Relaxed structures: Ti3Mo2

In Ti3Mo2, every Mo atom was replaced by Cr or W. Each began in the structure of Ti3Mo2, and the atoms and the lattice relaxed within its symmetry.

Ti3Mo2 (R-3m), relaxed in LDA (VASP):
{"group": "R-3m", "cell": {"a": 4.415, "c": 13.579}, "sites": [["Mo", "6c", 0, 0, 0.4075], ["Ti", "3a", 0, 0, 0], ["Ti", "6c", 0, 0, 0.2097]]}

Ti3Mo2 (R-3m), relaxed in BEEF-vdW (VASP):
{"group": "R-3m", "cell": {"a": 4.512, "c": 13.903}, "sites": [["Mo", "6c", 0, 0, 0.4081], ["Ti", "3a", 0, 0, 0], ["Ti", "6c", 0, 0, 0.2101]]}

Ti3Mo2 (R-3m), relaxed in LAK (VASP):
{"group": "R-3m", "cell": {"a": 4.559, "c": 14.158}, "sites": [["Mo", "6c", 0, 0, 0.4095], ["Ti", "3a", 0, 0, 0], ["Ti", "6c", 0, 0, 0.2117]]}

Ti3Cr2 (R-3m), relaxed in LDA (VASP):
{"group": "R-3m", "cell": {"a": 4.267, "c": 12.972}, "sites": [["Cr", "6c", 0, 0, 0.4148], ["Ti", "3a", 0, 0, 0], ["Ti", "6c", 0, 0, 0.2141]]}

Ti3Cr2 (R-3m), relaxed in BEEF-vdW (VASP):
{"group": "R-3m", "cell": {"a": 4.359, "c": 13.372}, "sites": [["Cr", "6c", 0, 0, 0.414], ["Ti", "3a", 0, 0, 0], ["Ti", "6c", 0, 0, 0.2144]]}

Ti3Cr2 (R-3m), relaxed in LAK (VASP):
{"group": "R-3m", "cell": {"a": 4.409, "c": 13.544}, "sites": [["Cr", "6c", 0, 0, 0.4154], ["Ti", "3a", 0, 0, 0], ["Ti", "6c", 0, 0, 0.2161]]}

Ti3Cr2 (R-3m), relaxed in HSE06 (our DFT code):
{"group": "R-3m", "cell": {"a": 4.319, "c": 13.394}, "sites": [["Cr", "6c", 0, 0, 0.4154], ["Ti", "3a", 0, 0, 0], ["Ti", "6c", 0, 0, 0.2178]]}

Ti3Cr2 (R-3m), relaxed in HISS (our DFT code):
{"group": "R-3m", "cell": {"a": 4.308, "c": 13.413}, "sites": [["Cr", "6c", 0, 0, 0.4153], ["Ti", "3a", 0, 0, 0], ["Ti", "6c", 0, 0, 0.2194]]}

Ti3W2 (R-3m), relaxed in LDA (VASP):
{"group": "R-3m", "cell": {"a": 4.438, "c": 13.604}, "sites": [["Ti", "3a", 0, 0, 0], ["Ti", "6c", 0, 0, 0.208], ["W", "6c", 0, 0, 0.4073]]}

Ti3W2 (R-3m), relaxed in BEEF-vdW (VASP):
{"group": "R-3m", "cell": {"a": 4.53, "c": 13.921}, "sites": [["Ti", "3a", 0, 0, 0], ["Ti", "6c", 0, 0, 0.2081], ["W", "6c", 0, 0, 0.4073]]}

Ti3W2 (R-3m), relaxed in LAK (VASP):
{"group": "R-3m", "cell": {"a": 4.574, "c": 14.062}, "sites": [["Ti", "3a", 0, 0, 0], ["Ti", "6c", 0, 0, 0.2097], ["W", "6c", 0, 0, 0.4097]]}

Ti3W2 (R-3m), relaxed in HSE06 (our DFT code):
{"group": "R-3m", "cell": {"a": 4.498, "c": 14.0}, "sites": [["Ti", "3a", 0, 0, 0], ["Ti", "6c", 0, 0, 0.2114], ["W", "6c", 0, 0, 0.409]]}

Ti3W2 (R-3m), relaxed in HISS (our DFT code):
{"group": "R-3m", "cell": {"a": 4.501, "c": 13.956}, "sites": [["Ti", "3a", 0, 0, 0], ["Ti", "6c", 0, 0, 0.2112], ["W", "6c", 0, 0, 0.4091]]}

Ti3Cr2 (R-3m), held on the lattice of Ti3Mo2, relaxed in LDA (VASP):
{"group": "R-3m", "cell": {"a": 4.415, "c": 13.58}, "sites": [["Cr", "6c", 0, 0, 0.4175], ["Ti", "3a", 0, 0, 0], ["Ti", "6c", 0, 0, 0.2149]]}

Ti3Cr2 (R-3m), held on the lattice of Ti3Mo2, relaxed in BEEF-vdW (VASP):
{"group": "R-3m", "cell": {"a": 4.511, "c": 13.906}, "sites": [["Cr", "6c", 0, 0, 0.416], ["Ti", "3a", 0, 0, 0], ["Ti", "6c", 0, 0, 0.2152]]}

Ti3Cr2 (R-3m), held on the lattice of Ti3Mo2, relaxed in LAK (VASP):
{"group": "R-3m", "cell": {"a": 4.559, "c": 14.156}, "sites": [["Cr", "6c", 0, 0, 0.4168], ["Ti", "3a", 0, 0, 0], ["Ti", "6c", 0, 0, 0.2168]]}

Ti3Cr2 (R-3m), held on the lattice of Ti3Mo2, relaxed in HSE06 (our DFT code):
{"group": "R-3m", "cell": {"a": 4.473, "c": 14.004}, "sites": [["Cr", "6c", 0, 0, 0.4166], ["Ti", "3a", 0, 0, 0], ["Ti", "6c", 0, 0, 0.2191]]}

Ti3Cr2 (R-3m), held on the lattice of Ti3Mo2, relaxed in HISS (our DFT code):
{"group": "R-3m", "cell": {"a": 4.462, "c": 14.026}, "sites": [["Cr", "6c", 0, 0, 0.4158], ["Ti", "3a", 0, 0, 0], ["Ti", "6c", 0, 0, 0.2209]]}
